Relaxed structures from a DFT study of Se on P's site at the coherent twin boundary on (111) in BP (F-43m); a rotation twin

They can include metastable forms, forms that only their symmetry keeps from distorting, and reference structures, such as a clean host or a free molecule. Many lattices were held, and may come from another functional. Learned potentials proposed many of the starting structures, and made any amorphous part.

A periodic cell with the fault and a point defect at one site (168 B, 167 P and 1 Se atoms, charge +1), relaxed in r2SCAN:
336
Lattice="9.6139 -5.5506 0 0 11.1011 0 0 0 36.678" pbc="T T T"
P 8.009 -2.774 1.932
P 3.204 -0.019 1.917
P 6.412 -0.002 1.931
P 9.612 0.002 1.932
P 1.585 2.785 1.917
P 4.823 2.785 1.917
P 8.013 2.776 1.932
P 9.61 5.549 1.931
P 3.204 5.555 1.931
P 6.41 5.552 1.932
P 1.601 8.324 1.932
P 4.807 8.324 1.932
B 3.204 1.85 2.481
B 6.409 -3.7 2.592
B 9.611 -3.704 2.589
B 4.812 -0.925 2.589
B 8.013 -0.926 2.592
B 6.412 1.847 2.589
B 1.604 4.63 2.589
B 4.804 4.63 2.589
B 8.009 4.625 2.592
B 0 7.401 2.592
B 3.204 7.403 2.592
B 1.597 10.176 2.589
P 6.409 -3.7 4.555
P 9.589 -3.696 4.552
P 4.815 -0.948 4.552
P 8.012 -0.926 4.554
Se 3.204 1.851 4.555
P 6.433 1.855 4.552
P 1.586 4.645 4.552
P 4.822 4.644 4.552
P 8.01 4.625 4.554
P -0.001 7.401 4.555
P 3.204 7.402 4.554
P 1.594 10.153 4.552
B 6.418 -1.856 5.218
B 9.612 -1.849 5.219
B 8.022 0.921 5.218
B 6.41 3.701 5.219
B 9.604 3.694 5.217
B 1.601 6.488 5.217
B 4.808 6.488 5.218
B 8 6.471 5.217
B 3.204 9.25 5.219
B 1.513 0.874 5.25
B 4.896 0.874 5.25
B 3.204 3.804 5.251
P 6.41 -1.853 7.179
P 9.611 -1.848 7.179
P 1.593 0.92 7.2
P 4.815 0.92 7.2
P 8.014 0.925 7.179
P 3.204 3.71 7.2
P 6.412 3.702 7.179
P 9.612 3.698 7.179
P 1.6 6.479 7.179
P 4.808 6.479 7.179
P 8.008 6.476 7.179
P 3.204 9.248 7.179
B 4.808 -2.774 7.835
B 8.011 -2.776 7.835
B 3.204 -0.005 7.834
B 6.419 -0.005 7.84
B 1.597 2.778 7.834
B 4.811 2.778 7.834
B 8.011 2.774 7.835
B 9.604 5.545 7.84
B 0.001 5.552 7.835
B 3.204 5.562 7.84
B 6.408 5.552 7.835
B 1.601 8.327 7.835
P 4.807 -2.775 9.821
P 8.011 -2.776 9.821
P 3.204 -0.001 9.822
P 6.412 -0.001 9.824
P 1.601 2.776 9.822
P 4.808 2.776 9.822
P 8.011 2.775 9.821
P 9.611 5.549 9.824
P 0 5.551 9.821
P 3.204 5.555 9.824
P 6.408 5.551 9.821
P 1.601 8.327 9.821
B 8.01 -4.625 10.479
B 3.204 -1.851 10.477
B 6.409 -1.851 10.479
B 9.613 -1.849 10.477
B 1.601 0.925 10.477
B 4.807 0.925 10.476
B 8.012 0.926 10.479
B 3.204 3.702 10.476
B 6.41 3.701 10.477
B 1.601 6.477 10.479
B 4.807 6.477 10.479
B -0.001 9.25 10.479
P 8.011 -4.625 12.438
P 6.409 -1.85 12.438
P 3.205 -1.85 12.437
P 1.602 0.925 12.437
P 4.807 0.926 12.437
P 8.012 0.926 12.438
P 0 3.701 12.437
P 3.205 3.701 12.437
P 6.409 3.701 12.437
P 1.602 6.477 12.438
P 4.807 6.477 12.438
P 0 9.251 12.438
B 6.409 -3.7 13.09
B 1.602 -0.925 13.088
B 4.807 -0.925 13.088
B 8.012 -0.925 13.089
B 0 1.851 13.088
B 3.204 1.851 13.088
B 6.409 1.851 13.088
B 1.602 4.626 13.088
B 4.807 4.626 13.088
B 8.011 4.626 13.089
B 0 7.401 13.09
B 3.204 7.401 13.089
P 6.409 -3.7 15.051
P 1.602 -0.924 15.051
P 4.807 -0.924 15.051
P 8.012 -0.924 15.051
P 0 1.851 15.051
P 3.205 1.851 15.051
P 6.409 1.851 15.051
P 1.602 4.626 15.051
P 4.807 4.626 15.051
P 8.011 4.626 15.051
P 0 7.401 15.051
P 3.205 7.402 15.051
B 4.807 -2.775 15.703
B 8.012 -2.775 15.703
B 0 0.001 15.702
B 3.205 0.001 15.702
B 6.409 0.001 15.702
B 1.602 2.776 15.702
B 4.807 2.776 15.702
B 8.011 2.776 15.703
B 0 5.551 15.703
B 3.205 5.551 15.702
B 6.409 5.551 15.703
B 1.602 8.327 15.703
P 4.807 -2.774 17.665
P 8.012 -2.775 17.665
P 0 0.001 17.665
P 3.205 0.001 17.665
P 6.409 0.001 17.665
P 1.603 2.776 17.665
P 4.807 2.776 17.665
P 8.012 2.776 17.665
P 0 5.551 17.665
P 3.205 5.551 17.665
P 6.409 5.551 17.665
P 1.602 8.327 17.665
B 8.012 -4.625 18.317
B 3.205 -1.849 18.317
B 6.409 -1.849 18.317
B 1.602 0.926 18.317
B 4.807 0.926 18.317
B 8.012 0.926 18.317
B 0 3.701 18.317
B 3.205 3.701 18.317
B 6.409 3.701 18.317
B 1.602 6.476 18.317
B 4.807 6.476 18.317
B 0 9.252 18.317
P 8.012 -4.625 20.279
P 3.205 -1.849 20.279
P 6.409 -1.849 20.279
P 1.603 0.926 20.279
P 4.807 0.926 20.279
P 8.012 0.926 20.279
P 0 3.701 20.279
P 3.205 3.701 20.279
P 6.409 3.701 20.279
P 1.603 6.476 20.279
P 4.807 6.476 20.279
P 0 9.252 20.279
B 6.409 -3.7 20.931
B 1.602 -0.924 20.931
B 4.807 -0.924 20.931
B 8.012 -0.925 20.931
B 0 1.851 20.931
B 3.205 1.851 20.931
B 6.409 1.851 20.931
B 1.602 4.626 20.931
B 4.807 4.626 20.931
B 8.012 4.626 20.931
B 0 7.401 20.931
B 3.205 7.401 20.931
P 6.409 -3.7 22.893
P 1.603 -0.924 22.893
P 4.807 -0.924 22.893
P 8.012 -0.924 22.893
P 0 1.851 22.893
P 3.205 1.851 22.893
P 6.409 1.851 22.893
P 1.603 4.626 22.893
P 4.807 4.626 22.893
P 8.012 4.626 22.893
P 0 7.401 22.893
P 3.205 7.401 22.893
B 4.807 -2.775 23.545
B 8.012 -2.775 23.545
B 0 0.001 23.545
B 3.205 0.001 23.545
B 6.409 0.001 23.545
B 1.602 2.776 23.545
B 4.807 2.776 23.545
B 8.012 2.776 23.545
B 0 5.551 23.545
B 3.205 5.551 23.545
B 6.409 5.551 23.545
B 1.602 8.326 23.545
P 4.807 -2.775 25.506
P 8.012 -2.775 25.506
P 0 0 25.506
P 3.205 0.001 25.506
P 6.409 0 25.506
P 1.602 2.776 25.506
P 4.807 2.776 25.506
P 8.012 2.776 25.506
P 0 5.551 25.506
P 3.205 5.551 25.506
P 6.409 5.551 25.506
P 1.602 8.326 25.506
B 8.012 -4.625 26.16
B 3.205 -1.85 26.16
B 6.409 -1.85 26.16
B 1.602 0.925 26.16
B 4.807 0.926 26.16
B 8.012 0.926 26.16
B 0 3.701 26.16
B 3.205 3.701 26.16
B 6.409 3.701 26.16
B 1.602 6.476 26.16
B 4.807 6.476 26.16
B 0 9.251 26.16
P 8.011 -4.625 28.145
P 3.204 -1.85 28.145
P 6.409 -1.85 28.145
P 1.602 0.925 28.145
P 4.807 0.925 28.145
P 8.011 0.926 28.145
P 0 3.701 28.145
P 3.204 3.701 28.145
P 6.409 3.701 28.145
P 1.602 6.476 28.145
P 4.807 6.476 28.145
P 0 9.251 28.145
B 4.807 -2.775 28.803
B 8.011 -2.775 28.803
B 0 0 28.803
B 3.204 0 28.803
B 6.409 0 28.803
B 1.602 2.776 28.803
B 4.807 2.776 28.803
B 8.011 2.776 28.803
B 0 5.551 28.803
B 3.204 5.551 28.803
B 6.409 5.551 28.803
B 1.602 8.326 28.803
P 4.806 -2.775 30.762
P 8.011 -2.775 30.761
P 0 0 30.761
P 3.204 0 30.761
P 6.409 0 30.761
P 1.602 2.776 30.761
P 4.807 2.776 30.762
P 8.011 2.776 30.761
P -0.001 5.551 30.761
P 3.204 5.551 30.761
P 6.409 5.551 30.761
P 1.602 8.326 30.762
B 6.409 -3.7 31.416
B 1.602 -0.925 31.415
B 4.807 -0.925 31.415
B 8.011 -0.925 31.415
B -0.001 1.851 31.415
B 3.204 1.851 31.415
B 6.409 1.85 31.415
B 1.602 4.626 31.415
B 4.807 4.626 31.415
B 8.011 4.626 31.415
B 0 7.401 31.416
B 3.204 7.401 31.415
P 6.409 -3.7 33.377
P 9.613 -3.7 33.376
P 1.601 -0.925 33.376
P 4.807 -0.926 33.376
P 8.01 -0.924 33.376
P 3.204 1.85 33.376
P 6.409 1.851 33.376
P 1.601 4.626 33.376
P 4.807 4.626 33.376
P 8.012 4.626 33.376
P -0.001 7.401 33.377
P 3.204 7.4 33.376
B 8.011 -4.625 34.031
B 3.204 -1.851 34.029
B 6.409 -1.85 34.031
B 9.612 -1.849 34.029
B 1.601 0.925 34.029
B 4.807 0.925 34.029
B 8.011 0.925 34.031
B 3.204 3.701 34.029
B 6.41 3.701 34.029
B 1.602 6.476 34.031
B 4.807 6.476 34.031
B -0.001 9.251 34.031
P 8.011 -4.625 35.993
P 6.409 -1.85 35.993
P 9.61 -1.848 35.988
P 1.599 0.924 35.989
P 4.809 0.924 35.989
P 8.011 0.926 35.993
P 3.204 3.703 35.989
P 6.412 3.703 35.988
P 1.601 6.476 35.993
P 4.807 6.476 35.993
P 3.204 9.247 35.988
P -0.001 9.251 35.993
B 4.807 -2.775 36.648
B 8.011 -2.775 36.648
B 3.204 -0.003 36.636
B 6.41 0 36.648
B 1.599 2.777 36.636
B 4.809 2.777 36.636
B 8.011 2.775 36.648
B 0 5.551 36.648
B 3.204 5.552 36.648
B 6.409 5.551 36.648
B 9.612 5.55 36.648
B 1.601 8.326 36.648

A periodic cell with the fault and a point defect at one site (168 B, 167 P and 1 Se atoms, charge +1), relaxed in r2SCAN:
336
Lattice="9.6139 -5.5506 0 0 11.1011 0 0 0 36.678" pbc="T T T"
P 4.809 -2.776 1.939
P 7.997 -2.757 1.936
Se 0.001 -0.001 1.94
P 3.23 0.004 1.937
P 6.411 0 1.939
P 1.619 2.794 1.936
P 4.806 2.775 1.939
P 8.005 2.752 1.937
P 0.001 5.552 1.939
P 3.206 5.55 1.939
P 6.387 5.555 1.936
P 1.612 8.302 1.937
B 6.409 -3.7 2.603
B 1.693 -0.977 2.635
B 4.819 -0.93 2.602
B 8.012 -0.914 2.602
B 6.401 1.844 2.602
B 3.207 1.85 2.603
B 0.001 1.953 2.635
B 1.604 4.637 2.602
B 4.798 4.621 2.602
B 7.924 4.574 2.635
B 0.001 7.399 2.603
B 3.216 7.394 2.602
P 6.408 -3.7 4.565
P 1.612 -0.931 4.586
P 4.812 -0.926 4.565
P 8.012 -0.923 4.565
P 6.409 1.847 4.565
P 0.002 1.859 4.586
P 3.209 1.851 4.565
P 1.605 4.627 4.565
P 4.806 4.624 4.565
P 8.005 4.62 4.586
P 0.002 7.397 4.565
P 3.208 7.397 4.565
B 8.009 -4.624 5.219
B 3.216 -1.857 5.225
B 6.412 -1.85 5.219
B 1.609 0.927 5.219
B 4.809 0.923 5.219
B 8.012 0.925 5.219
B 0.002 3.711 5.225
B 3.205 3.7 5.219
B 6.401 3.694 5.225
B 1.605 6.476 5.219
B 4.809 6.473 5.219
B 0.002 9.245 5.219
P 8.013 -4.626 7.183
P 3.209 -1.853 7.184
P 6.412 -1.851 7.18
P 1.605 0.924 7.183
P 4.809 0.924 7.181
P 8.013 0.924 7.181
P 0.002 3.702 7.185
P 3.206 3.699 7.181
P 6.408 3.698 7.184
P 1.605 6.475 7.181
P 4.809 6.474 7.18
P 0.002 9.249 7.183
B 4.811 -2.777 7.835
B 8.013 -2.775 7.834
B 0.002 -0.001 7.833
B 3.208 -0.002 7.834
B 6.411 -0.001 7.834
B 1.604 2.775 7.834
B 4.807 2.773 7.835
B 8.013 2.774 7.834
B 3.207 5.549 7.834
B 6.41 5.549 7.834
B 0.002 5.552 7.835
B 1.605 8.324 7.834
P 4.81 -2.777 9.82
P 8.013 -2.776 9.82
P 0.002 -0.001 9.819
P 3.206 -0.001 9.82
P 6.411 -0.001 9.819
P 1.604 2.774 9.82
P 4.808 2.774 9.82
P 8.013 2.774 9.82
P 3.207 5.55 9.819
P 6.411 5.549 9.82
P 0.002 5.551 9.82
P 1.604 8.325 9.82
B 8.013 -4.626 10.476
B 3.207 -1.852 10.476
B 6.411 -1.851 10.476
B 1.604 0.924 10.476
B 4.808 0.924 10.476
B 8.013 0.924 10.476
B 0.002 3.7 10.476
B 3.206 3.7 10.476
B 6.411 3.699 10.476
B 1.604 6.475 10.476
B 4.809 6.474 10.476
B 0.002 9.25 10.476
P 8.013 -4.626 12.435
P 3.206 -1.851 12.436
P 6.411 -1.851 12.436
P 1.603 0.924 12.435
P 4.808 0.924 12.436
P 8.012 0.925 12.436
P 0.001 3.7 12.435
P 3.206 3.7 12.435
P 6.41 3.7 12.435
P 1.603 6.475 12.436
P 4.808 6.475 12.436
P 0.001 9.25 12.435
B 6.41 -3.701 13.087
B 1.604 -0.926 13.087
B 4.808 -0.926 13.087
B 8.012 -0.925 13.087
B 0.001 1.85 13.086
B 3.206 1.85 13.087
B 6.41 1.85 13.087
B 1.603 4.625 13.087
B 4.808 4.625 13.087
B 8.013 4.625 13.087
B 0.001 7.4 13.087
B 3.206 7.4 13.087
P 6.41 -3.7 15.049
P 1.603 -0.925 15.049
P 4.807 -0.925 15.049
P 8.012 -0.925 15.049
P 0 1.85 15.048
P 3.205 1.85 15.049
P 6.409 1.851 15.049
P 1.602 4.625 15.048
P 4.807 4.626 15.049
P 8.012 4.626 15.048
P 0 7.401 15.049
P 3.205 7.401 15.049
B 4.807 -2.775 15.701
B 8.012 -2.775 15.701
B 0 0 15.7
B 3.205 0 15.7
B 6.409 0 15.7
B 1.602 2.775 15.7
B 4.807 2.776 15.7
B 8.012 2.776 15.7
B 0 5.551 15.7
B 3.204 5.551 15.7
B 6.409 5.551 15.701
B 1.602 8.326 15.7
P 4.806 -2.774 17.662
P 8.011 -2.774 17.662
P -0.001 0.001 17.662
P 3.204 0.001 17.662
P 6.408 0.001 17.662
P 9.613 0.001 17.662
P 1.601 2.776 17.662
P 4.806 2.776 17.662
P 8.011 2.777 17.662
P 3.203 5.552 17.662
P 6.408 5.552 17.662
P 1.601 8.327 17.662
B 8.011 -4.624 18.315
B 3.204 -1.849 18.314
B 6.408 -1.849 18.315
B 9.613 -1.849 18.314
B 1.601 0.926 18.314
B 4.806 0.926 18.314
B 8.01 0.926 18.314
B 3.203 3.702 18.314
B 6.408 3.702 18.314
B 9.613 3.702 18.314
B 1.601 6.477 18.314
B 4.806 6.477 18.314
P 8.01 -4.624 20.276
P 3.203 -1.849 20.276
P 6.407 -1.848 20.276
P 9.612 -1.848 20.276
P 1.6 0.927 20.276
P 4.805 0.927 20.276
P 8.009 0.927 20.276
P 3.203 3.702 20.276
P 6.407 3.702 20.276
P 9.612 3.702 20.276
P 1.6 6.477 20.276
P 4.805 6.477 20.276
B 6.407 -3.699 20.929
B 9.612 -3.699 20.929
B 1.6 -0.923 20.929
B 4.805 -0.923 20.929
B 8.009 -0.923 20.929
B 3.203 1.852 20.929
B 6.407 1.852 20.929
B 9.612 1.852 20.929
B 1.6 4.627 20.929
B 4.805 4.627 20.929
B 8.009 4.627 20.929
B 3.203 7.402 20.929
P 6.407 -3.698 22.89
P 9.611 -3.698 22.89
P 1.6 -0.923 22.89
P 4.805 -0.923 22.89
P 8.009 -0.923 22.89
P 3.202 1.852 22.89
P 6.407 1.852 22.89
P 9.611 1.852 22.89
P 1.6 4.627 22.89
P 4.805 4.627 22.89
P 8.009 4.627 22.89
P 3.202 7.403 22.89
B 9.611 -5.549 23.543
B 4.804 -2.773 23.543
B 8.009 -2.773 23.543
B 3.202 0.002 23.543
B 6.407 0.002 23.543
B 9.611 0.002 23.543
B 1.6 2.777 23.543
B 4.804 2.777 23.543
B 8.009 2.777 23.543
B 3.202 5.552 23.543
B 6.407 5.552 23.543
B 1.6 8.328 23.543
P 9.612 -5.549 25.503
P 4.805 -2.773 25.503
P 8.009 -2.774 25.504
P 3.202 0.002 25.503
P 6.407 0.002 25.503
P 9.612 0.002 25.503
P 1.6 2.777 25.503
P 4.805 2.777 25.503
P 8.009 2.777 25.503
P 3.202 5.553 25.503
P 6.407 5.553 25.503
P 1.6 8.328 25.503
B 8.009 -4.624 26.158
B 3.202 -1.848 26.158
B 6.407 -1.848 26.158
B 9.612 -1.848 26.158
B 1.6 0.927 26.158
B 4.805 0.927 26.158
B 8.009 0.927 26.158
B 3.202 3.702 26.158
B 6.407 3.702 26.158
B 9.612 3.702 26.158
B 1.6 6.477 26.158
B 4.805 6.478 26.158
P 8.01 -4.624 28.143
P 3.203 -1.848 28.143
P 6.407 -1.849 28.143
P 9.612 -1.849 28.143
P 1.6 0.927 28.143
P 4.805 0.927 28.143
P 8.01 0.926 28.142
P 3.203 3.702 28.143
P 6.408 3.702 28.142
P 9.612 3.702 28.143
P 1.601 6.477 28.143
P 4.805 6.477 28.143
B 9.612 -5.549 28.802
B 4.805 -2.774 28.801
B 8.01 -2.774 28.801
B 3.203 0.002 28.802
B 6.408 0.002 28.802
B 9.612 0.001 28.801
B 1.601 2.777 28.802
B 4.806 2.777 28.801
B 8.01 2.776 28.801
B 3.203 5.552 28.802
B 6.407 5.552 28.801
B 1.601 8.327 28.802
P 9.613 -5.549 30.76
P 4.805 -2.774 30.759
P 8.01 -2.773 30.76
P 3.204 0.001 30.76
P 6.408 0.001 30.76
P 9.613 0 30.76
P 1.602 2.777 30.76
P 4.807 2.777 30.759
P 8.01 2.776 30.76
P 3.204 5.552 30.76
P 6.407 5.552 30.759
P 1.601 8.326 30.76
B 6.407 -3.699 31.412
B 9.613 -3.698 31.413
B 1.602 -0.924 31.413
B 4.806 -0.924 31.415
B 8.01 -0.924 31.415
B 3.205 1.852 31.412
B 6.408 1.851 31.415
B 1.602 4.627 31.415
B 4.806 4.626 31.415
B 8.01 4.626 31.413
B -0.001 7.401 31.413
B 3.204 7.402 31.415
P 6.405 -3.697 33.372
P 1.605 -0.926 33.373
P 4.807 -0.924 33.377
P 8.011 -0.924 33.376
P 0 1.854 33.373
P 3.208 1.853 33.372
P 6.409 1.851 33.376
P 1.602 4.626 33.376
P 4.806 4.626 33.377
P 8.009 4.625 33.373
P 0 7.398 33.372
P 3.205 7.401 33.376
B 8.009 -4.623 34.02
B 3.206 -1.85 34.032
B 6.41 -1.849 34.032
B 1.605 0.927 34.02
B 4.807 0.925 34.032
B 8.011 0.926 34.032
B 0 3.702 34.032
B 3.204 3.701 34.032
B 6.408 3.7 34.032
B 1.603 6.476 34.032
B 4.807 6.476 34.032
B 0 9.248 34.02
P 7.995 -4.615 35.979
P 3.208 -1.852 35.993
P 6.408 -1.849 35.994
P 1.62 0.935 35.979
P 4.809 0.926 35.994
P 8.011 0.924 35.995
P 0.001 3.705 35.993
P 3.207 3.702 35.995
P 6.407 3.698 35.993
P 1.603 6.474 35.994
P 4.806 6.476 35.994
P 0.001 9.232 35.979
B 0.001 0 36.542
B 4.809 -2.776 36.654
B 8.014 -2.77 36.651
B 3.208 -0.004 36.651
B 6.41 0 36.654
B 1.601 2.78 36.651
B 4.806 2.774 36.654
B 8.008 2.775 36.651
B 6.407 5.546 36.651
B 0 5.553 36.654
B 3.205 5.551 36.655
B 1.608 8.325 36.651

A periodic cell with the fault and a point defect at one site (168 B, 167 P and 1 Se atoms, charge +1), relaxed in r2SCAN:
336
Lattice="9.6139 -5.5506 0 0 11.1011 0 0 0 36.678" pbc="T T T"
P 8.011 -2.776 1.935
P 3.204 -0.001 1.935
P 6.408 -0.001 1.935
P 1.601 2.775 1.935
P 4.806 2.775 1.935
P 8.011 2.775 1.935
P -0.001 5.55 1.935
P 3.204 5.55 1.935
P 6.408 5.55 1.935
P 1.602 8.325 1.935
P 4.806 8.325 1.935
P -0.001 11.1 1.935
B 6.409 -3.701 2.588
B 4.806 -0.926 2.588
B 8.011 -0.926 2.588
B -0.001 1.85 2.588
B 3.204 1.85 2.588
B 6.408 1.85 2.588
B 1.602 4.625 2.588
B 4.806 4.625 2.588
B 8.011 4.625 2.588
B -0.001 7.4 2.588
B 3.204 7.4 2.588
B 1.602 10.175 2.588
P 6.409 -3.701 4.549
P 1.602 -0.926 4.549
P 4.806 -0.926 4.549
P 8.011 -0.926 4.549
P 0 1.849 4.55
P 3.204 1.85 4.549
P 6.409 1.85 4.549
P 1.602 4.625 4.549
P 4.806 4.625 4.549
P 8.011 4.625 4.55
P -0.001 7.4 4.549
P 3.204 7.4 4.549
B 8.011 -4.626 5.203
B 3.204 -1.851 5.203
B 6.409 -1.851 5.203
B 1.602 0.924 5.203
B 4.807 0.925 5.203
B 8.011 0.924 5.203
B 0 3.7 5.202
B 3.204 3.7 5.203
B 6.409 3.7 5.203
B 1.602 6.475 5.203
B 4.807 6.475 5.203
B 0 9.25 5.203
P 8.011 -4.626 7.163
P 3.204 -1.85 7.163
P 6.409 -1.85 7.163
P 1.602 0.925 7.163
P 4.807 0.925 7.163
P 8.011 0.925 7.163
P 0 3.7 7.162
P 3.204 3.7 7.163
P 6.409 3.7 7.163
P 1.602 6.475 7.163
P 4.807 6.475 7.163
P 0 9.25 7.163
B 4.807 -2.776 7.818
B 8.011 -2.775 7.818
B 0 0 7.818
B 3.205 0 7.818
B 6.409 0 7.818
B 1.602 2.775 7.818
B 4.807 2.775 7.818
B 8.011 2.775 7.818
B 0 5.551 7.817
B 3.205 5.55 7.818
B 6.409 5.55 7.818
B 1.602 8.325 7.818
P 4.808 -2.776 9.802
P 8.011 -2.775 9.802
P 0 0 9.803
P 3.205 0 9.803
P 6.409 0 9.803
P 1.603 2.776 9.802
P 4.806 2.775 9.802
P 8.011 2.775 9.802
P 0 5.552 9.802
P 3.205 5.55 9.803
P 6.409 5.55 9.802
P 1.603 8.325 9.802
B 8.011 -4.625 10.461
B 3.206 -1.851 10.461
B 6.409 -1.85 10.463
B 1.603 0.925 10.461
B 4.807 0.925 10.463
B 8.011 0.925 10.463
B 0 3.701 10.46
B 3.205 3.7 10.463
B 6.408 3.7 10.461
B 1.603 6.475 10.463
B 4.807 6.476 10.463
B 0 9.25 10.461
P 8.01 -4.624 12.418
P 3.21 -1.852 12.418
P 6.411 -1.849 12.422
P 1.606 0.927 12.418
P 4.809 0.925 12.421
P 8.013 0.925 12.421
P 0.001 3.705 12.417
P 3.206 3.701 12.422
P 6.407 3.698 12.417
P 1.604 6.476 12.421
P 4.808 6.476 12.421
P 0.001 9.248 12.418
B 6.409 -3.7 13.077
B 1.606 -0.927 13.065
B 4.808 -0.925 13.077
B 8.013 -0.925 13.077
B 6.411 1.85 13.077
B 0.001 1.853 13.065
B 3.207 1.851 13.077
B 1.604 4.626 13.077
B 4.808 4.626 13.077
B 8.01 4.624 13.065
B 0.001 7.4 13.077
B 3.206 7.4 13.077
P 6.408 -3.698 15.038
P 1.621 -0.934 15.024
P 4.811 -0.925 15.039
P 8.013 -0.922 15.039
P 6.41 1.849 15.039
P 0.002 1.871 15.024
P 3.21 1.853 15.038
P 1.605 4.628 15.039
P 4.807 4.625 15.039
P 7.996 4.616 15.024
P 0.002 7.398 15.038
P 3.208 7.4 15.039
B 0.002 0.001 15.587
B 4.807 -2.774 15.699
B 8.008 -2.774 15.696
B 3.21 0.005 15.696
B 6.411 0.001 15.699
B 1.609 2.776 15.696
B 4.811 2.777 15.699
B 8.016 2.771 15.696
B 0.002 5.549 15.699
B 3.207 5.551 15.699
B 6.408 5.555 15.696
B 1.602 8.322 15.696
P 4.808 -2.774 17.661
P 8.006 -2.752 17.659
Se 0.002 0 17.662
P 3.231 -0.004 17.659
P 6.411 0 17.662
P 1.613 2.799 17.659
P 4.81 2.777 17.661
P 7.998 2.757 17.659
P 0.002 5.55 17.661
P 6.388 5.547 17.659
P 3.207 5.551 17.662
P 1.621 8.308 17.659
B 3.208 -1.85 18.325
B 6.402 -1.843 18.324
B 4.82 0.931 18.324
B 8.013 0.914 18.325
B 0.002 3.702 18.325
B 3.216 3.708 18.325
B 6.41 3.7 18.325
B 1.605 6.464 18.325
B 4.799 6.481 18.324
B 7.925 -4.574 18.357
B 1.693 0.977 18.357
B 0.002 9.148 18.357
P 8.005 -4.62 20.309
P 3.21 -1.851 20.287
P 6.41 -1.847 20.287
P 1.613 0.93 20.308
P 4.812 0.926 20.287
P 8.012 0.923 20.288
P 0.002 3.704 20.287
P 3.208 3.703 20.288
P 6.408 3.699 20.287
P 1.606 6.473 20.287
P 4.806 6.476 20.287
P 0.002 9.242 20.308
B 6.401 -3.694 20.947
B 1.609 -0.928 20.941
B 4.809 -0.923 20.941
B 8.013 -0.925 20.941
B 0.002 1.856 20.941
B 3.217 1.856 20.947
B 6.413 1.85 20.942
B 1.605 4.625 20.942
B 4.809 4.627 20.942
B 8.009 4.623 20.941
B 0.002 7.39 20.947
B 3.205 7.401 20.942
P 6.408 -3.699 22.908
P 1.605 -0.925 22.906
P 4.809 -0.924 22.904
P 8.013 -0.925 22.904
P 0.002 1.851 22.906
P 3.209 1.852 22.908
P 6.411 1.85 22.904
P 1.604 4.626 22.904
P 4.808 4.626 22.904
P 8.013 4.625 22.906
P 0.002 7.398 22.908
P 3.206 7.401 22.904
B 4.807 -2.774 23.558
B 8.012 -2.774 23.556
B 0.001 0 23.556
B 3.207 0 23.557
B 6.411 0 23.556
B 1.605 2.776 23.556
B 4.81 2.777 23.558
B 8.013 2.774 23.557
B 0.001 5.548 23.558
B 3.206 5.551 23.556
B 6.41 5.551 23.556
B 1.604 8.325 23.557
P 4.808 -2.775 25.518
P 8.013 -2.775 25.518
P 0.001 0 25.518
P 3.206 0 25.518
P 6.411 0 25.517
P 1.604 2.776 25.518
P 4.809 2.776 25.518
P 8.013 2.776 25.518
P 0.001 5.55 25.518
P 3.206 5.551 25.517
P 6.41 5.551 25.518
P 1.604 8.326 25.518
B 8.012 -4.625 26.17
B 3.206 -1.85 26.171
B 6.41 -1.85 26.17
B 1.603 0.925 26.17
B 4.808 0.925 26.17
B 8.013 0.925 26.17
B 0.001 3.7 26.171
B 3.206 3.701 26.17
B 6.41 3.701 26.171
B 1.603 6.476 26.17
B 4.808 6.476 26.17
B 0.001 9.251 26.17
P 8.012 -4.625 28.155
P 3.205 -1.85 28.156
P 6.41 -1.85 28.156
P 1.603 0.925 28.156
P 4.808 0.925 28.156
P 8.012 0.925 28.156
P 0.001 3.701 28.156
P 3.205 3.701 28.156
P 6.41 3.701 28.156
P 1.603 6.476 28.156
P 4.808 6.476 28.156
P 0.001 9.251 28.156
B 4.808 -2.775 28.812
B 8.012 -2.775 28.812
B 0.001 0 28.812
B 3.205 0 28.812
B 6.41 0 28.812
B 1.603 2.776 28.812
B 4.808 2.775 28.812
B 8.012 2.776 28.812
B 0.001 5.551 28.812
B 3.206 5.551 28.812
B 6.41 5.551 28.812
B 1.603 8.326 28.812
P 4.807 -2.775 30.771
P 8.011 -2.775 30.771
P 0 0 30.771
P 3.204 0 30.772
P 6.409 0 30.772
P 1.602 2.775 30.772
P 4.807 2.775 30.772
P 8.012 2.775 30.772
P 0 5.551 30.772
P 3.205 5.551 30.772
P 6.409 5.551 30.772
P 1.602 8.326 30.772
B 6.409 -3.7 31.423
B 1.602 -0.925 31.423
B 4.807 -0.925 31.423
B 8.012 -0.925 31.423
B 0 1.85 31.423
B 3.205 1.85 31.423
B 6.409 1.85 31.423
B 1.602 4.626 31.423
B 4.807 4.625 31.423
B 8.012 4.626 31.423
B 0 7.401 31.424
B 3.205 7.401 31.423
P 6.408 -3.701 33.385
P 1.602 -0.925 33.385
P 4.806 -0.925 33.385
P 8.011 -0.926 33.385
P -0.001 1.85 33.385
P 3.204 1.85 33.385
P 6.408 1.85 33.385
P 1.602 4.625 33.385
P 4.806 4.625 33.385
P 8.011 4.625 33.385
P -0.001 7.4 33.385
P 3.204 7.401 33.385
B 8.011 -4.626 34.037
B 3.204 -1.85 34.037
B 6.408 -1.85 34.037
B 1.602 0.925 34.037
B 4.806 0.925 34.037
B 8.011 0.925 34.037
B -0.001 3.7 34.037
B 3.204 3.7 34.037
B 6.409 3.7 34.038
B 1.602 6.475 34.037
B 4.806 6.475 34.037
B -0.001 9.251 34.037
P 8.011 -4.626 35.999
P 3.204 -1.851 35.999
P 6.408 -1.851 35.999
P 9.613 -1.851 35.999
P 1.601 0.925 35.999
P 4.806 0.924 35.999
P 8.01 0.925 35.999
P 3.204 3.7 35.999
P 6.408 3.7 35.999
P 1.602 6.475 35.999
P 4.806 6.475 35.999
P -0.001 9.251 35.999
B 4.806 -2.776 36.651
B 8.01 -2.776 36.651
B -0.001 0 36.652
B 3.204 0 36.652
B 6.408 0 36.652
B 1.602 2.775 36.651
B 4.806 2.775 36.651
B 8.011 2.775 36.651
B -0.001 5.55 36.651
B 3.204 5.55 36.652
B 6.408 5.55 36.652
B 1.601 8.325 36.651
